Relaxed structures: Pna21 BeSiN2(010) on R-3c AlF3(11-20)

3 cells of BeSiN2(010) on 2 of AlF3(11-20), with [100] along [1-10-1]; the film is strained by +2.6% and −3.3% in the plane and +0.3% along its normal. The learned potential PET-MAD placed the film on the substrate, for up to three pairs of terminations. DFT then relaxed up to 6 Å on each side of the interface, with the rest of the substrate held and the rest of the film rigid, and the same atoms of each slab alone.

The strained slab of Pna21 BeSiN2(010) alone (36 Be, 72 N and 36 Si atoms), relaxed in r2SCAN+rVV10:
144
Lattice="4.9969 0 0 0.7909 13.8284 0 0 0 30.24" pbc="T T F"
N 4.486 1.428 7.201
N 4.749 6.038 7.201
N 5.013 10.647 7.201
N 2.959 3.745 7.267
N 3.222 8.354 7.267
N 3.486 12.964 7.267
Be 4.434 2.994 7.398
Be 4.698 7.603 7.398
Be 4.962 12.213 7.398
Si 3.027 0.747 7.455
Si 3.291 5.356 7.455
Si 3.554 9.966 7.455
Be 0.294 0.845 8.574
N 1.974 1.427 8.615
Si 2.053 3.167 8.616
Be 0.558 5.454 8.574
N 2.237 6.037 8.615
Si 2.317 7.776 8.616
Be 0.821 10.063 8.574
N 2.501 10.646 8.615
Si 2.58 12.386 8.616
N 0.419 3.698 8.655
N 0.682 8.308 8.655
N 0.946 12.917 8.655
Be 2.763 0.839 10.116
N 4.486 1.409 10.103
Si 4.555 3.146 10.088
N 2.913 3.697 10.069
Be 3.026 5.449 10.116
N 4.75 6.018 10.103
Si 4.819 7.756 10.088
N 3.177 8.306 10.069
Be 3.29 10.058 10.116
N 5.013 10.628 10.103
Si 5.082 12.365 10.088
N 3.44 12.916 10.069
Si 0.285 0.828 11.519
N 1.945 1.379 11.542
Be 2.064 3.126 11.522
N 0.405 3.702 11.505
Si 0.548 5.437 11.519
N 2.209 5.989 11.542
Be 2.328 7.735 11.521
N 0.669 8.311 11.505
Si 0.812 10.047 11.519
N 2.473 10.598 11.542
Be 2.591 12.344 11.521
N 0.933 12.921 11.505
N 4.443 1.381 12.933
N 4.707 5.991 12.933
N 4.97 10.6 12.933
Si 2.785 0.827 12.961
Be 4.565 3.125 12.957
N 2.9 3.703 12.986
Si 3.048 5.437 12.961
Be 4.828 7.734 12.957
N 3.164 8.313 12.986
Si 3.312 10.046 12.961
Be 5.092 12.344 12.957
N 3.428 12.922 12.986
Be 0.254 0.839 14.392
N 1.988 1.412 14.387
Si 2.061 3.151 14.41
N 0.425 3.696 14.413
Be 0.518 5.448 14.392
N 2.252 6.022 14.387
Si 2.325 7.76 14.41
N 0.689 8.306 14.413
Be 0.781 10.057 14.392
N 2.515 10.631 14.387
Si 2.588 12.37 14.41
N 0.953 12.915 14.413
Be 2.754 0.838 15.842
N 4.487 1.414 15.844
Si 4.559 3.152 15.829
N 2.924 3.696 15.826
Be 3.018 5.448 15.842
N 4.751 6.024 15.844
Si 4.823 7.761 15.829
N 3.187 8.305 15.826
Be 3.281 10.057 15.842
N 5.015 10.633 15.844
Si 5.087 12.371 15.829
N 3.451 12.915 15.826
Si 0.284 0.827 17.271
N 1.944 1.379 17.298
Be 2.066 3.124 17.282
N 0.402 3.703 17.254
Si 0.548 5.437 17.271
N 2.207 5.989 17.298
Be 2.33 7.733 17.282
N 0.666 8.312 17.254
Si 0.811 10.046 17.271
N 2.471 10.598 17.298
Be 2.593 12.343 17.282
N 0.929 12.922 17.254
Si 2.785 0.827 18.717
N 4.443 1.381 18.689
Be 4.565 3.125 18.713
N 2.904 3.704 18.734
Si 3.048 5.437 18.717
N 4.707 5.991 18.689
Be 4.828 7.734 18.713
N 3.167 8.314 18.734
Si 3.312 10.046 18.717
N 4.97 10.6 18.689
Be 5.092 12.344 18.713
N 3.431 12.923 18.734
Be 0.259 0.84 20.105
N 1.989 1.413 20.129
Si 2.055 3.148 20.143
Be 0.523 5.45 20.105
N 2.252 6.022 20.129
Si 2.319 7.758 20.143
Be 0.787 10.059 20.105
N 2.516 10.631 20.129
Si 2.582 12.367 20.143
N 0.415 3.699 20.163
N 0.679 8.309 20.163
N 0.942 12.918 20.163
N 4.475 1.432 21.611
Si 4.55 3.168 21.61
N 2.915 3.696 21.58
N 4.739 6.041 21.611
Si 4.814 7.778 21.61
N 3.178 8.306 21.58
N 5.002 10.651 21.611
Si 5.078 12.387 21.61
N 3.442 12.915 21.58
Be 2.795 0.848 21.657
Be 3.058 5.457 21.657
Be 3.322 10.067 21.657
Si 0.533 0.75 22.762
Be 1.924 2.994 22.814
Si 0.796 5.359 22.762
Be 2.188 7.604 22.814
Si 1.06 9.969 22.762
Be 2.451 12.213 22.814
N 1.99 1.433 23.023
N 0.46 3.748 22.959
N 2.253 6.042 23.023
N 0.724 8.357 22.959
N 2.517 10.652 23.023
N 0.987 12.967 22.959

The interface (32 Al, 36 Be, 96 F, 72 N and 36 Si atoms), relaxed in r2SCAN+rVV10:
272
Lattice="4.9969 0 0 0.7909 13.8284 0 0 0 50.4" pbc="T T F"
F 3.229 2.94 7.067
F 3.625 9.854 7.067
F 1.612 0.502 7.245
F 2.008 7.416 7.245
F 2.826 5.192 8.105
F 3.221 12.106 8.105
Al 2.729 3.441 8.545
Al 3.124 10.355 8.545
Al 2.449 0.018 8.582
Al 2.845 6.933 8.582
F 2.645 1.727 9.188
F 3.041 8.642 9.188
F 1.181 3.756 9.364
F 4.425 6.61 9.367
F 1.576 10.67 9.364
F 4.821 13.524 9.367
F 3.766 3.814 9.924
F 4.161 10.729 9.924
F 1.857 6.534 9.987
F 2.252 13.448 9.987
F 0.115 1.722 10.427
F 0.51 8.636 10.427
Al 4.974 0.002 10.896
Al 0.222 3.446 10.887
Al 5.37 6.916 10.896
Al 0.617 10.36 10.887
F 5.286 5.179 11.36
F 5.681 12.094 11.36
F 3.484 0.338 11.828
F 1.708 3.12 11.828
F 3.88 7.253 11.828
F 2.103 10.034 11.828
F 4.191 3.111 12.337
F 4.587 10.025 12.337
F 0.991 0.34 12.357
F 1.387 7.254 12.357
F 2.795 5.186 12.813
F 3.191 12.1 12.813
Al 2.498 0 13.298
Al 2.696 3.457 13.298
Al 2.894 6.914 13.298
Al 3.092 10.371 13.298
F 2.597 1.729 13.782
F 2.993 8.643 13.782
F 1.214 3.806 14.254
F 4.376 6.565 14.254
F 1.61 10.721 14.254
F 4.771 13.479 14.254
F 3.713 3.806 14.739
F 1.877 6.565 14.739
F 4.108 10.721 14.739
F 2.273 13.479 14.739
F 0.099 1.729 15.211
F 0.494 8.643 15.211
Al 0 0 15.695
Al 0.198 3.457 15.695
Al 0.395 6.914 15.695
Al 0.593 10.371 15.695
F 0.297 5.186 16.18
F 0.692 12.1 16.18
F 3.515 0.349 16.652
F 1.679 3.108 16.652
F 3.911 7.263 16.652
F 2.075 10.022 16.652
F 1.017 0.349 17.136
F 4.178 3.108 17.136
F 1.412 7.263 17.136
F 4.573 10.022 17.136
F 2.795 5.186 17.608
F 3.191 12.1 17.608
Al 2.498 0 18.093
Al 2.696 3.457 18.093
Al 2.894 6.914 18.093
Al 3.092 10.371 18.093
F 2.597 1.729 18.577
F 2.993 8.643 18.577
F 1.214 3.806 19.049
F 4.376 6.565 19.049
F 1.61 10.721 19.049
F 4.771 13.479 19.049
F 3.713 3.806 19.534
F 1.877 6.565 19.534
F 4.108 10.721 19.534
F 2.273 13.479 19.534
F 0.099 1.728 20.006
F 0.494 8.643 20.006
Al 0 0 20.49
Al 0.198 3.457 20.49
Al 0.395 6.914 20.49
Al 0.593 10.371 20.49
F 5.286 5.188 20.99
F 5.67 12.099 20.959
F 3.858 7.278 21.345
F 1.68 3.059 21.364
F 3.548 0.327 21.512
F 1.985 10.079 21.644
F 1.052 0.303 21.949
F 4.156 3.14 21.945
F 1.37 7.296 21.942
F 4.492 9.997 21.859
F 2.749 5.181 22.31
F 3.136 12.099 22.551
Al 2.589 3.444 22.803
Al 2.887 6.93 22.785
Al 3.199 10.381 23.037
Al 3.335 13.815 22.997
F 2.536 1.754 23.352
F 3.057 8.605 23.378
F 4.42 6.568 23.61
F 1.027 3.84 23.681
F 4.806 13.478 23.973
F 4.543 10.777 24.179
F 3.384 3.817 24.338
F 1.987 6.468 24.292
F 2.047 10.615 24.404
F 2.315 13.591 24.492
F 0.602 8.617 24.582
F 4.937 1.754 24.706
Al 4.93 3.501 25.035
Al 0.442 6.886 24.993
Al 0.119 0.094 25.538
F 4.921 5.245 25.489
Al 0.676 10.261 25.557
F 0.814 12.117 25.984
F 3.48 0.468 26.212
F 4.032 9.733 26.213
F 0.845 3.13 26.354
F 0.648 7.409 26.549
N 1.035 0.634 27.341
N 1.563 9.921 27.361
N 3.044 2.934 27.51
Be 1.426 2.381 27.593
N 3.121 7.537 27.576
Si 3.157 9.17 27.565
N 3.357 12.134 27.565
Si 3.412 13.76 27.58
N 1.481 5.297 27.695
Be 1.618 6.931 27.748
Be 1.883 11.559 27.711
Si 2.928 4.534 27.835
Si 0.198 0.075 28.872
N 3.567 0.617 28.875
Be 3.784 2.36 28.883
Be 3.968 7.002 28.91
Si 0.711 9.291 28.891
N 4.083 9.842 28.885
Be 4.182 11.582 28.886
N 0.921 12.168 28.949
N 0.501 2.932 28.974
Si 0.557 4.682 28.984
N 3.941 5.25 28.985
N 0.675 7.574 29.042
N 1.074 0.612 30.298
N 1.59 9.862 30.3
Be 2.732 0.025 30.379
Si 1.256 2.347 30.4
N 2.916 2.901 30.418
N 1.365 5.234 30.44
Si 1.492 6.981 30.437
N 3.145 7.521 30.441
Be 3.248 9.251 30.378
Si 1.735 11.595 30.383
N 3.397 12.125 30.417
Be 3.015 4.652 30.469
Be 0.233 0.03 31.813
N 3.574 0.61 31.843
Si 3.736 2.347 31.837
N 0.404 2.887 31.813
Be 0.519 4.648 31.849
Si 3.989 6.967 31.842
N 0.648 7.526 31.842
Be 0.752 9.263 31.819
N 4.091 9.837 31.842
Si 4.236 11.57 31.827
N 0.904 12.12 31.806
N 3.859 5.226 31.871
Si 2.74 0.061 33.28
N 1.105 0.607 33.284
Be 1.197 2.359 33.263
N 2.931 2.933 33.257
Si 3.004 4.671 33.28
N 1.368 5.217 33.284
Be 1.461 6.968 33.263
N 3.195 7.542 33.257
Si 3.268 9.28 33.28
N 1.632 9.826 33.284
Be 1.724 11.578 33.263
N 3.458 12.152 33.257
Si 0.242 0.063 34.7
N 3.603 0.607 34.697
Be 3.697 2.358 34.712
N 0.434 2.934 34.715
Si 0.505 4.672 34.7
N 3.867 5.216 34.697
Be 3.96 6.968 34.712
N 0.697 7.544 34.715
Si 0.769 9.282 34.7
N 4.13 9.825 34.697
Be 4.224 11.577 34.712
N 0.961 12.153 34.715
N 1.082 0.614 36.125
Si 1.227 2.348 36.142
N 1.345 5.223 36.125
Si 1.491 6.957 36.142
N 1.609 9.833 36.125
Si 1.754 11.566 36.142
Be 2.745 0.035 36.152
N 2.887 2.899 36.169
Be 3.009 4.644 36.152
N 3.15 7.509 36.169
Be 3.273 9.254 36.152
N 3.414 12.118 36.169
Be 0.247 0.036 37.583
N 3.58 0.614 37.612
Si 3.728 2.347 37.587
N 0.389 2.902 37.56
Be 0.511 4.645 37.583
N 3.843 5.224 37.612
Si 3.991 6.957 37.587
N 0.653 7.511 37.56
Be 0.774 9.255 37.583
N 4.107 9.833 37.612
Si 4.255 11.566 37.587
N 0.916 12.121 37.56
Si 2.74 0.061 39.037
N 1.105 0.607 39.039
Be 1.197 2.359 39.019
N 2.931 2.933 39.013
Si 3.004 4.671 39.037
N 1.369 5.217 39.039
Be 1.461 6.968 39.019
N 3.195 7.542 39.013
Si 3.268 9.28 39.037
N 1.633 9.826 39.039
Be 1.724 11.578 39.019
N 3.458 12.152 39.013
Si 0.235 0.057 40.439
N 3.601 0.616 40.44
Be 3.705 2.355 40.421
Si 0.499 4.667 40.439
N 3.865 5.226 40.44
Be 3.969 6.964 40.421
Si 0.762 9.276 40.439
N 4.129 9.835 40.44
Be 4.233 11.574 40.421
N 0.44 2.926 40.466
N 0.704 7.535 40.466
N 0.968 12.145 40.466
N 1.057 0.609 41.891
Si 1.229 2.341 41.913
N 2.863 2.924 41.934
N 1.321 5.218 41.891
Si 1.493 6.95 41.913
N 3.127 7.534 41.934
N 1.584 9.828 41.891
Si 1.756 11.56 41.913
N 3.39 12.143 41.934
Be 2.708 0.044 42
Be 2.971 4.654 42
Be 3.235 9.263 42
Si 3.866 2.203 43.1
Be 0.28 4.542 43.114
Si 4.129 6.813 43.1
Be 0.544 9.151 43.114
Si 4.393 11.422 43.1
Be 0.807 13.76 43.114
N 3.588 0.622 43.347
N 0.365 2.939 43.269
N 3.852 5.232 43.347
N 0.628 7.548 43.269
N 4.115 9.841 43.347
N 0.892 12.158 43.269

The strained slab of Pna21 BeSiN2(010) alone (36 Be, 72 N and 36 Si atoms), relaxed in r2SCAN+rVV10:
144
Lattice="4.9969 0 0 0.7909 13.8284 0 0 0 30.24" pbc="T T F"
N 2.851 2.916 7.202
N 3.115 7.525 7.202
N 3.379 12.135 7.202
N 1.075 0.703 7.255
N 1.338 5.312 7.255
N 1.602 9.922 7.255
Be 1.358 2.293 7.411
Si 2.798 4.524 7.412
Be 1.622 6.902 7.411
Si 3.062 9.134 7.412
Be 1.885 11.512 7.411
Si 3.326 13.743 7.412
Si 0.186 0.079 8.601
N 3.56 0.629 8.588
Be 3.677 2.364 8.55
N 0.384 2.95 8.648
Si 0.449 4.689 8.601
N 3.824 5.238 8.588
Be 3.941 6.974 8.55
N 0.647 7.559 8.648
Si 0.713 9.298 8.601
N 4.088 9.848 8.588
Be 4.204 11.583 8.55
N 0.911 12.169 8.648
Be 2.669 0.033 10.11
N 1.014 0.621 10.062
Si 1.169 2.36 10.087
N 2.831 2.906 10.1
Be 2.932 4.643 10.11
N 1.278 5.23 10.062
Si 1.433 6.97 10.087
N 3.095 7.515 10.1
Be 3.196 9.252 10.11
N 1.542 9.84 10.062
Si 1.697 11.579 10.087
N 3.359 12.125 10.1
Be 0.184 0.042 11.511
N 3.522 0.619 11.533
Si 3.665 2.356 11.511
N 0.327 2.908 11.5
Be 0.447 4.651 11.511
N 3.785 5.228 11.533
Si 3.928 6.966 11.511
N 0.59 7.517 11.5
Be 0.711 9.261 11.511
N 4.049 9.838 11.533
Si 4.192 11.575 11.511
N 0.854 12.126 11.5
Be 1.137 2.363 12.942
N 2.871 2.937 12.937
Be 1.4 6.973 12.942
N 3.134 7.547 12.937
Be 1.664 11.582 12.942
N 3.398 12.156 12.937
Si 2.68 0.066 12.96
N 1.044 0.612 12.964
Si 2.943 4.676 12.96
N 1.308 5.221 12.964
Si 3.207 9.285 12.96
N 1.572 9.831 12.964
Si 0.181 0.068 14.379
N 3.543 0.611 14.377
Be 3.636 2.363 14.392
N 0.373 2.939 14.395
Si 0.445 4.677 14.379
N 3.806 5.221 14.377
Be 3.9 6.973 14.392
N 0.637 7.548 14.395
Si 0.709 9.286 14.379
N 4.07 9.83 14.377
Be 4.164 11.582 14.392
N 0.9 12.158 14.395
Be 2.685 0.039 15.832
N 1.021 0.619 15.805
Si 1.167 2.352 15.822
N 2.826 2.904 15.849
Be 2.949 4.649 15.832
N 1.285 5.228 15.805
Si 1.43 6.962 15.822
N 3.09 7.513 15.849
Be 3.212 9.258 15.832
N 1.548 9.837 15.805
Si 1.694 11.571 15.822
N 3.353 12.123 15.849
N 0.329 2.906 17.24
N 0.592 7.516 17.24
N 0.856 12.125 17.24
Be 0.187 0.04 17.263
N 3.519 0.619 17.292
Si 3.667 2.352 17.267
Be 0.45 4.65 17.263
N 3.783 5.228 17.292
Si 3.931 6.962 17.267
Be 0.714 9.259 17.263
N 4.047 9.838 17.292
Si 4.194 11.571 17.267
Si 2.68 0.066 18.716
N 1.045 0.612 18.719
Be 1.137 2.363 18.699
N 2.871 2.937 18.693
Si 2.943 4.676 18.716
N 1.308 5.221 18.719
Be 1.4 6.973 18.699
N 3.134 7.547 18.693
Si 3.207 9.285 18.716
N 1.572 9.831 18.719
Be 1.664 11.582 18.699
N 3.398 12.156 18.693
Si 0.175 0.062 20.119
N 3.541 0.621 20.12
Be 3.645 2.36 20.101
N 0.38 2.93 20.146
Si 0.438 4.671 20.119
N 3.805 5.23 20.12
Be 3.909 6.969 20.101
N 0.643 7.54 20.146
Si 0.702 9.281 20.119
N 4.068 9.84 20.12
Be 4.172 11.579 20.101
N 0.907 12.149 20.146
N 0.996 0.614 21.571
Si 1.169 2.346 21.593
N 2.803 2.929 21.614
N 1.26 5.223 21.571
Si 1.432 6.955 21.593
N 3.066 7.538 21.614
N 1.524 9.832 21.571
Si 1.696 11.565 21.593
N 3.33 12.148 21.614
Be 2.647 0.049 21.68
Be 2.911 4.658 21.68
Be 3.174 9.268 21.68
Si 3.805 2.208 22.78
Be 5.217 4.546 22.794
Si 4.069 6.818 22.78
Be 5.48 9.156 22.794
Si 4.333 11.427 22.78
Be 5.744 13.765 22.794
N 0.304 2.943 22.949
N 0.568 7.553 22.949
N 0.832 12.162 22.949
N 3.528 0.627 23.027
N 3.791 5.236 23.027
N 4.055 9.846 23.027
